Relaxed structures: R3c BiAlO3(11-20) on Pnma YAlO3(001)

1 cell of BiAlO3(11-20) on 1 of YAlO3(001), with [1-10-1] along [100]; the film is strained by −1.4% and −3.2% in the plane and +1.6% along its normal. The learned potential PET-MAD placed the film on the substrate, for up to three pairs of terminations. DFT then relaxed up to 6 Å on each side of the interface, with the rest of the substrate held and the rest of the film rigid, and the same atoms of each slab alone.

The interface (28 Al, 14 Bi, 84 O and 14 Y atoms), relaxed in r2SCAN+rVV10:
140
Lattice="5.3082 0 0 0 7.3587 0 0 0 50.4" pbc="T T F"
O 1.717 0.129 6.925
O 1.718 3.551 6.923
O 0.017 5.519 7.465
Y 2.428 5.521 7.731
Y 2.765 1.843 7.761
Al 0.158 3.725 7.887
Al 0.158 7.313 7.888
O 5.098 1.84 7.958
O 3.788 3.954 8.85
O 3.788 7.083 8.852
O 1.081 3.957 9.441
O 1.083 7.078 9.44
O 2.512 1.839 9.973
Y 5.016 5.519 10.319
Al 2.664 0.001 10.405
Al 2.664 3.677 10.405
Y 0.253 1.84 10.459
O 2.791 5.518 10.83
O 4.205 0.337 11.477
O 4.205 3.342 11.477
O 1.565 0.328 11.948
O 1.565 3.351 11.947
O 0.111 5.519 12.562
Y 2.93 1.84 12.931
Al 0 0 12.992
Al 0 3.679 12.992
Y 2.378 5.519 13.052
O 5.197 1.84 13.421
O 3.752 4.001 14.058
O 3.752 7.037 14.058
O 1.098 4.001 14.509
O 1.098 7.037 14.509
O 2.543 1.84 15.146
Y 5.032 5.519 15.515
Al 2.654 0 15.576
Y 0.276 1.84 15.636
Al 2.654 3.679 15.576
O 2.765 5.519 16.005
O 4.21 0.322 16.642
O 4.21 3.357 16.642
O 1.556 0.322 17.093
O 1.556 3.357 17.093
O 0.111 5.519 17.73
Y 2.93 1.84 18.099
Al 0 0 18.16
Al 0 3.679 18.16
Y 2.378 5.519 18.221
O 5.197 1.84 18.589
O 3.753 4.004 19.226
O 3.754 7.036 19.229
O 1.097 4.002 19.677
O 1.098 7.033 19.673
O 2.544 1.841 20.31
Al 2.651 0.001 20.74
Al 2.653 3.679 20.742
Y 5.035 5.518 20.675
Y 0.274 1.84 20.818
O 2.767 5.519 21.174
O 4.193 0.31 21.827
O 4.201 3.367 21.814
O 1.56 0.321 22.238
O 1.568 3.369 22.26
O 0.094 5.514 22.904
Y 2.917 1.84 23.297
Al 5.301 3.685 23.319
Al 0.007 7.355 23.311
Y 2.467 5.514 23.392
O 5.229 1.839 23.681
O 3.743 3.912 24.442
O 3.799 7.107 24.492
O 1.188 7.037 24.731
O 1.118 3.964 24.81
O 2.477 1.834 25.588
Bi 0.203 1.889 26.038
Al 2.655 3.692 25.968
Bi 0.112 5.588 26.025
Al 2.638 7.352 25.972
O 2.51 5.511 26.303
O 1.205 0.196 27.297
O 3.959 3.42 27.285
O 3.844 0.177 27.408
O 1.322 3.419 27.412
O 5.157 5.512 28.46
Al 0.01 0.022 28.718
Bi 2.849 1.952 28.711
Al 5.303 3.685 28.718
Bi 2.842 5.64 28.716
O 5.156 1.839 29
O 3.755 3.82 29.916
O 1.293 7.119 30.045
O 3.939 7.133 30.092
O 1.11 3.815 30.223
O 2.507 1.834 31.18
Al 2.649 0.018 31.436
Bi 0.193 2 31.432
Al 2.649 3.697 31.432
Bi 0.193 5.678 31.438
O 2.505 5.512 31.685
O 1.115 0.121 32.647
O 3.967 3.446 32.737
O 1.312 3.445 32.847
O 3.769 0.122 32.939
O 5.162 5.513 33.897
Al 5.303 0.018 34.149
Bi 2.847 5.679 34.149
Bi 2.847 1.999 34.155
Al 5.303 3.697 34.153
O 5.159 1.833 34.402
O 3.769 3.8 35.364
O 1.313 7.125 35.454
O 3.966 7.124 35.564
O 1.115 3.801 35.656
O 2.507 1.834 36.614
Al 2.649 0.018 36.871
Bi 0.193 2 36.866
Al 2.649 3.697 36.866
Bi 0.193 5.678 36.872
O 2.505 5.512 37.12
O 1.115 0.121 38.081
O 3.94 3.423 38.21
O 1.29 3.437 38.26
O 3.775 0.182 38.365
O 5.112 5.516 39.242
Bi 2.895 1.927 39.532
Al 0.002 3.702 39.611
Bi 2.851 5.601 39.571
Al 5.295 7.356 39.616
O 5.184 1.836 39.924
O 1.301 7.032 40.842
O 3.835 3.838 40.89
O 1.18 4.013 40.957
O 3.96 7.119 41.021
O 2.51 1.845 42.086
Al 2.521 3.74 42.134
Al 2.545 7.311 42.124
Bi 0.322 1.867 42.547
Bi 0.366 5.523 42.584
O 2.598 5.517 42.624
O 1.21 0.121 43.438
O 1.231 3.557 43.504

The strained slab of R3c BiAlO3(11-20) alone (14 Al, 14 Bi and 42 O atoms), relaxed in r2SCAN+rVV10:
70
Lattice="5.3082 0 0 0 7.3587 0 0 0 32" pbc="T T F"
O 1.232 7.238 6.648
O 1.217 3.807 6.704
O 2.612 1.842 7.511
Bi 0.369 1.844 7.564
Bi 0.32 5.542 7.588
Al 2.527 0.066 8.008
Al 2.549 3.633 8.017
O 2.501 5.53 8.081
O 3.968 3.446 9.121
O 3.852 0.176 9.244
O 1.199 0.369 9.193
O 1.311 3.344 9.298
O 5.204 5.521 10.19
Al 0.017 0.028 10.528
Al 0.002 3.681 10.523
Bi 2.868 1.912 10.56
Bi 2.905 5.599 10.615
O 5.122 1.843 10.912
O 3.792 3.877 11.774
O 1.304 7.112 11.882
O 3.953 7.098 11.923
O 1.128 3.83 12.06
O 2.528 1.835 13.026
Al 2.669 0.019 13.282
Bi 0.213 2.001 13.278
Al 2.669 3.698 13.277
Bi 0.213 5.679 13.284
O 2.525 5.513 13.531
O 1.135 0.122 14.492
O 3.988 3.446 14.583
O 1.333 3.445 14.693
O 3.79 0.122 14.785
O 5.182 5.514 15.743
Al 0.015 0.018 15.995
Bi 2.867 2 16.001
Al 0.015 3.698 15.999
Bi 2.867 5.68 15.995
O 5.179 1.834 16.248
O 3.789 3.801 17.21
O 1.334 7.126 17.3
O 3.987 7.125 17.41
O 1.136 3.802 17.502
O 2.528 1.835 18.46
Al 2.669 0.019 18.716
Bi 0.213 2.001 18.712
Al 2.669 3.698 18.712
Bi 0.213 5.679 18.718
O 2.525 5.513 18.965
O 1.135 0.122 19.927
O 1.31 3.437 20.106
O 3.961 3.424 20.056
O 3.795 0.182 20.211
O 5.133 5.516 21.088
Bi 2.916 1.928 21.378
Bi 2.871 5.601 21.417
Al 0.023 3.703 21.457
Al 0.007 7.357 21.462
O 5.204 1.837 21.77
O 3.856 3.838 22.736
O 1.321 7.033 22.688
O 1.2 4.014 22.802
O 3.98 7.12 22.867
O 2.531 1.846 23.931
Al 2.542 3.74 23.98
Al 2.566 7.312 23.97
Bi 0.342 1.868 24.393
Bi 0.387 5.524 24.429
O 2.618 5.518 24.47
O 1.231 0.121 25.283
O 1.252 3.558 25.349

The interface (28 Al, 14 Bi, 84 O and 14 Y atoms), relaxed in r2SCAN+rVV10:
140
Lattice="5.3082 0 0 0 7.3587 0 0 0 50.4" pbc="T T F"
O 1.717 0.129 6.958
O 1.718 3.551 6.956
O 0.017 5.519 7.498
Y 2.765 1.843 7.794
Y 2.428 5.521 7.764
Al 0.158 3.725 7.92
Al 0.158 7.313 7.921
O 5.098 1.84 7.991
O 3.788 3.954 8.883
O 3.788 7.083 8.885
O 1.081 3.957 9.474
O 1.083 7.078 9.473
O 2.512 1.839 10.005
Al 2.664 0.001 10.438
Al 2.664 3.677 10.438
Y 5.016 5.519 10.352
Y 0.253 1.84 10.492
O 2.791 5.518 10.863
O 4.205 0.337 11.509
O 4.205 3.342 11.509
O 1.565 0.328 11.98
O 1.565 3.351 11.98
O 0.111 5.519 12.595
Al 0 0 13.024
Y 2.93 1.84 12.964
Al 0 3.679 13.024
Y 2.378 5.519 13.085
O 5.197 1.84 13.454
O 3.752 4.001 14.091
O 3.752 7.037 14.091
O 1.098 4.001 14.542
O 1.098 7.037 14.542
O 2.543 1.84 15.179
Y 5.032 5.519 15.548
Al 2.654 0 15.608
Al 2.654 3.679 15.608
Y 0.276 1.84 15.669
O 2.765 5.519 16.038
O 4.21 0.322 16.675
O 4.21 3.357 16.675
O 1.556 0.322 17.126
O 1.556 3.357 17.126
O 0.111 5.519 17.763
Y 2.93 1.84 18.132
Al 0 0 18.192
Al 0 3.679 18.192
Y 2.378 5.519 18.253
O 5.197 1.84 18.622
O 3.753 4.003 19.261
O 3.753 7.034 19.261
O 1.096 4.004 19.707
O 1.096 7.036 19.711
O 2.546 1.838 20.341
Y 5.031 5.519 20.713
Y 0.268 1.84 20.843
Al 2.652 3.68 20.773
Al 2.653 7.358 20.777
O 2.762 5.519 21.215
O 4.2 0.309 21.855
O 4.196 3.373 21.858
O 1.563 0.33 22.287
O 1.557 3.345 22.27
O 0.131 5.521 22.932
Y 2.901 1.845 23.322
Al 0.018 0.002 23.351
Al 0.021 3.68 23.35
Y 2.425 5.514 23.445
O 5.18 1.838 23.725
O 3.818 3.982 24.509
O 3.808 7.038 24.495
O 1.189 3.96 24.794
O 1.167 7.082 24.833
O 2.776 1.833 25.618
Al 2.596 3.684 26.001
Bi 5.1 5.545 25.97
Al 2.612 7.358 26.01
Bi 5.192 1.868 26.079
O 2.671 5.516 26.341
O 4.15 0.177 27.214
O 4.057 3.458 27.301
O 1.405 3.393 27.416
O 1.51 0.22 27.527
O 0.16 5.514 28.435
Al 5.287 0.011 28.727
Al 5.301 3.688 28.728
Bi 2.427 5.609 28.735
Bi 2.443 1.936 28.769
O 0.125 1.834 29.013
O 1.486 3.826 29.987
O 3.985 7.118 30.038
O 1.325 7.125 30.142
O 4.146 3.817 30.203
O 2.777 1.832 31.201
Al 2.636 0.016 31.458
Bi 5.091 1.998 31.453
Al 2.635 3.695 31.453
Bi 5.092 5.676 31.459
O 2.779 5.51 31.706
O 4.17 0.119 32.668
O 1.317 3.443 32.758
O 3.972 3.442 32.868
O 1.515 0.119 32.96
O 0.123 5.511 33.918
Al 5.29 0.015 34.17
Bi 2.438 1.997 34.176
Al 5.29 3.695 34.175
Bi 2.437 5.677 34.17
O 0.125 1.831 34.423
O 1.515 3.798 35.385
O 3.971 7.123 35.475
O 1.318 7.122 35.586
O 4.169 3.799 35.677
O 2.777 1.832 36.636
Al 2.636 0.016 36.892
Bi 5.091 1.998 36.887
Al 2.635 3.695 36.887
Bi 5.092 5.676 36.894
O 2.779 5.51 37.141
O 4.17 0.119 38.102
O 1.319 3.413 38.192
O 3.977 3.403 38.334
O 1.495 0.156 38.366
O 0.068 5.497 39.267
Bi 2.446 5.623 39.509
Bi 2.418 1.934 39.572
Al 5.256 3.684 39.68
Al 5.253 7.348 39.667
O 0.191 1.82 40.013
O 1.513 3.947 40.732
O 1.321 6.934 40.912
O 3.978 7.149 41.042
O 4.148 3.869 41.206
O 2.46 1.837 42.085
Al 2.56 3.805 42.198
Al 2.512 7.258 42.227
Bi 5.206 5.544 42.453
Bi 0.294 1.853 42.656
O 2.974 5.537 42.805
O 1.166 3.664 43.378
O 1.179 0.091 43.473

The strained slab of R3c BiAlO3(11-20) alone (14 Al, 14 Bi and 42 O atoms), relaxed in r2SCAN+rVV10:
70
Lattice="5.3082 0 0 0 7.3587 0 0 0 32" pbc="T T F"
O 1.161 3.778 6.695
O 1.126 7.344 6.797
O 2.951 1.853 7.353
Bi 0.27 5.529 7.523
Bi 5.189 1.862 7.702
Al 2.498 3.584 7.932
Al 2.534 0.124 7.969
O 2.444 5.528 8.089
O 4.123 0.214 8.971
O 3.973 3.469 9.104
O 1.317 3.26 9.257
O 1.491 0.299 9.43
O 0.185 5.511 10.125
Al 5.24 0.014 10.483
Al 5.235 3.679 10.489
Bi 2.436 1.942 10.645
Bi 2.411 5.598 10.612
O 0.056 1.83 10.914
O 1.463 3.857 11.812
O 3.966 7.086 11.836
O 4.122 3.853 12.012
O 1.305 7.088 11.977
O 2.765 1.833 13.03
Al 2.624 0.017 13.287
Bi 5.079 1.999 13.282
Al 2.623 3.696 13.282
Bi 5.08 5.677 13.288
O 2.767 5.511 13.535
O 4.157 0.12 14.497
O 1.305 3.444 14.587
O 3.96 3.443 14.697
O 1.503 0.12 14.789
O 0.111 5.512 15.747
Al 5.277 0.016 15.999
Bi 2.425 1.998 16.005
Al 5.278 3.696 16.004
Bi 2.425 5.678 15.999
O 0.113 1.832 16.252
O 1.503 3.799 17.214
O 3.959 7.124 17.304
O 1.306 7.123 17.415
O 4.157 3.8 17.506
O 2.765 1.833 18.465
Al 2.624 0.017 18.721
Bi 5.079 1.999 18.716
Al 2.623 3.696 18.716
Bi 5.08 5.677 18.723
O 2.767 5.511 18.97
O 4.157 0.12 19.931
O 1.307 3.414 20.021
O 1.483 0.157 20.195
O 3.965 3.404 20.163
O 0.056 5.499 21.096
Bi 2.433 5.624 21.338
Bi 2.406 1.935 21.401
Al 5.244 3.685 21.509
Al 5.241 7.349 21.496
O 0.179 1.821 21.842
O 1.501 3.948 22.561
O 1.309 6.935 22.741
O 3.966 7.15 22.871
O 4.136 3.87 23.035
O 2.448 1.838 23.914
Al 2.548 3.806 24.027
Al 2.5 7.259 24.056
Bi 5.194 5.545 24.282
Bi 0.282 1.854 24.485
O 2.962 5.538 24.634
O 1.154 3.665 25.207
O 1.167 0.092 25.302

The interface (28 Al, 14 Bi, 84 O and 14 Y atoms), relaxed in r2SCAN+rVV10:
140
Lattice="5.3082 0 0 0 7.3587 0 0 0 50.4" pbc="T T F"
O 3.392 0.106 6.886
O 1.704 3.605 6.974
O 0.145 5.619 7.486
Y 2.457 5.644 7.813
Y 2.761 1.975 7.872
Al 4.95 7.308 7.914
Al 0.192 3.791 7.957
O 5.194 1.831 8.08
O 3.8 3.99 8.843
O 3.868 6.945 9.268
O 1.193 7.127 9.299
O 1.087 3.94 9.539
O 2.57 1.857 10.1
Y 0.251 1.824 10.527
Al 2.662 3.687 10.541
Y 5.096 5.529 10.475
Al 2.661 7.352 10.546
O 2.75 5.495 10.989
O 4.232 3.365 11.568
O 4.185 0.361 11.666
O 1.52 0.319 12.011
O 1.568 3.343 12.075
O 0.111 5.519 12.693
Al 0 0 13.123
Y 2.93 1.84 13.062
Al 0 3.679 13.123
Y 2.378 5.519 13.183
O 5.197 1.84 13.552
O 3.752 4.001 14.189
O 3.752 7.037 14.189
O 1.098 4.001 14.64
O 1.098 7.037 14.64
O 2.543 1.84 15.277
Y 5.032 5.519 15.646
Al 2.654 0 15.706
Al 2.654 3.679 15.706
Y 0.276 1.84 15.767
O 2.765 5.519 16.136
O 4.21 0.322 16.773
O 4.21 3.357 16.773
O 1.556 0.322 17.224
O 1.556 3.357 17.224
O 0.111 5.519 17.861
Y 2.93 1.84 18.23
Al 0 0 18.291
Al 0 3.679 18.291
Y 2.378 5.519 18.351
O 5.197 1.84 18.72
O 3.753 4.005 19.359
O 3.754 7.036 19.361
O 1.097 4.001 19.809
O 1.098 7.034 19.804
O 2.543 1.841 20.44
Y 5.036 5.518 20.809
Al 2.651 0.001 20.873
Al 2.653 3.678 20.875
Y 0.274 1.839 20.95
O 2.768 5.519 21.305
O 4.201 3.366 21.948
O 4.193 0.31 21.96
O 1.558 0.323 22.371
O 1.567 3.367 22.393
O 0.093 5.515 23.036
Y 2.916 1.839 23.432
Al 0.007 7.354 23.447
Al 5.3 3.686 23.454
Y 2.467 5.513 23.524
O 5.227 1.839 23.812
O 3.741 3.913 24.576
O 3.798 7.104 24.627
O 1.119 3.966 24.944
O 1.189 7.035 24.866
O 2.472 1.835 25.72
Al 2.653 3.692 26.102
Al 2.637 7.353 26.107
Bi 0.198 1.888 26.172
Bi 0.113 5.587 26.158
O 2.508 5.511 26.44
O 1.2 0.196 27.429
O 3.956 3.417 27.419
O 3.843 0.179 27.542
O 1.318 3.414 27.545
O 5.157 5.51 28.591
Al 0.006 0.021 28.849
Bi 2.846 1.95 28.841
Al 5.299 3.683 28.85
Bi 2.841 5.64 28.848
O 5.152 1.837 29.136
O 3.749 3.82 30.047
O 1.286 7.116 30.179
O 3.935 7.133 30.224
O 1.103 3.816 30.357
O 2.503 1.833 31.312
Al 2.644 0.017 31.569
Bi 0.188 1.999 31.564
Al 2.644 3.696 31.564
Bi 0.188 5.677 31.57
O 2.5 5.511 31.817
O 1.11 0.12 32.779
O 3.963 3.444 32.869
O 1.308 3.443 32.979
O 3.765 0.12 33.071
O 5.157 5.512 34.029
Al 5.298 0.016 34.281
Bi 2.842 1.998 34.287
Al 5.298 3.696 34.286
Bi 2.842 5.678 34.281
O 5.154 1.832 34.535
O 3.764 3.799 35.496
O 1.309 7.124 35.586
O 3.962 7.123 35.696
O 1.111 3.8 35.788
O 2.503 1.833 36.747
Al 2.644 0.017 37.003
Bi 0.188 1.999 36.998
Al 2.644 3.696 36.998
Bi 0.188 5.677 37.004
O 2.5 5.511 37.252
O 1.11 0.12 38.213
O 3.982 3.411 38.273
O 1.328 3.436 38.436
O 3.761 0.134 38.527
O 5.173 5.517 39.452
Al 0.002 0.006 39.731
Bi 2.856 2.001 39.682
Bi 2.828 5.685 39.711
Al 0.026 3.702 39.756
O 5.148 1.825 39.996
O 3.777 3.817 40.814
O 1.371 7.144 40.914
O 1.154 3.778 41.303
O 3.962 7.112 41.272
O 2.578 1.884 42.43
Al 2.928 3.721 42.393
Al 2.456 7.344 42.364
Bi 0.148 1.912 42.456
Bi 0.204 5.567 42.626
O 2.48 5.446 42.788
O 1.054 0.089 43.544
O 4.425 3.62 43.456

The strained slab of R3c BiAlO3(11-20) alone (14 Al, 14 Bi and 42 O atoms), relaxed in r2SCAN+rVV10:
70
Lattice="5.3082 0 0 0 7.3587 0 0 0 32" pbc="T T F"
O 4.335 0.011 6.758
O 1.022 3.826 6.767
O 2.474 1.823 7.495
Bi 0.186 1.931 7.596
Bi 5.242 5.639 7.756
Al 2.883 0.081 7.887
Al 2.459 3.684 7.919
O 2.885 5.495 7.865
O 1.212 0.048 8.904
O 4.036 3.36 8.998
O 3.83 0.17 9.414
O 1.451 3.51 9.403
O 5.145 5.506 10.219
Al 0.058 0.022 10.486
Bi 2.864 2.005 10.539
Al 0.035 3.686 10.522
Bi 2.868 5.679 10.569
O 5.24 1.834 10.818
O 3.774 3.816 11.715
O 1.346 7.102 11.811
O 4.001 7.092 11.972
O 1.11 3.83 12.077
O 2.526 1.835 13.004
Al 2.667 0.019 13.26
Bi 0.211 2.001 13.256
Al 2.667 3.698 13.256
Bi 0.211 5.679 13.262
O 2.523 5.513 13.509
O 1.133 0.122 14.471
O 3.986 3.446 14.561
O 1.331 3.445 14.671
O 3.788 0.122 14.763
O 5.18 5.514 15.721
Al 0.013 0.018 15.973
Bi 2.865 2 15.979
Al 0.013 3.698 15.977
Bi 2.865 5.68 15.973
O 5.178 1.834 16.226
O 3.788 3.801 17.188
O 1.332 7.126 17.278
O 3.985 7.125 17.388
O 1.134 3.802 17.48
O 2.526 1.835 18.438
Al 2.667 0.019 18.695
Bi 0.211 2.001 18.69
Al 2.667 3.698 18.69
Bi 0.211 5.679 18.696
O 2.523 5.513 18.944
O 1.133 0.122 19.905
O 4.005 3.413 19.965
O 1.351 3.438 20.128
O 3.785 0.136 20.219
O 5.196 5.519 21.144
Al 0.025 0.008 21.423
Bi 2.88 2.003 21.374
Al 0.049 3.704 21.448
Bi 2.852 5.687 21.403
O 5.171 1.827 21.688
O 3.801 3.819 22.506
O 1.395 7.146 22.606
O 1.177 3.78 22.995
O 3.985 7.114 22.964
Bi 0.171 1.914 24.148
O 2.602 1.886 24.122
Al 2.952 3.723 24.085
Al 2.479 7.346 24.056
Bi 0.228 5.569 24.318
O 2.503 5.448 24.48
O 4.448 3.622 25.148
O 1.077 0.091 25.236
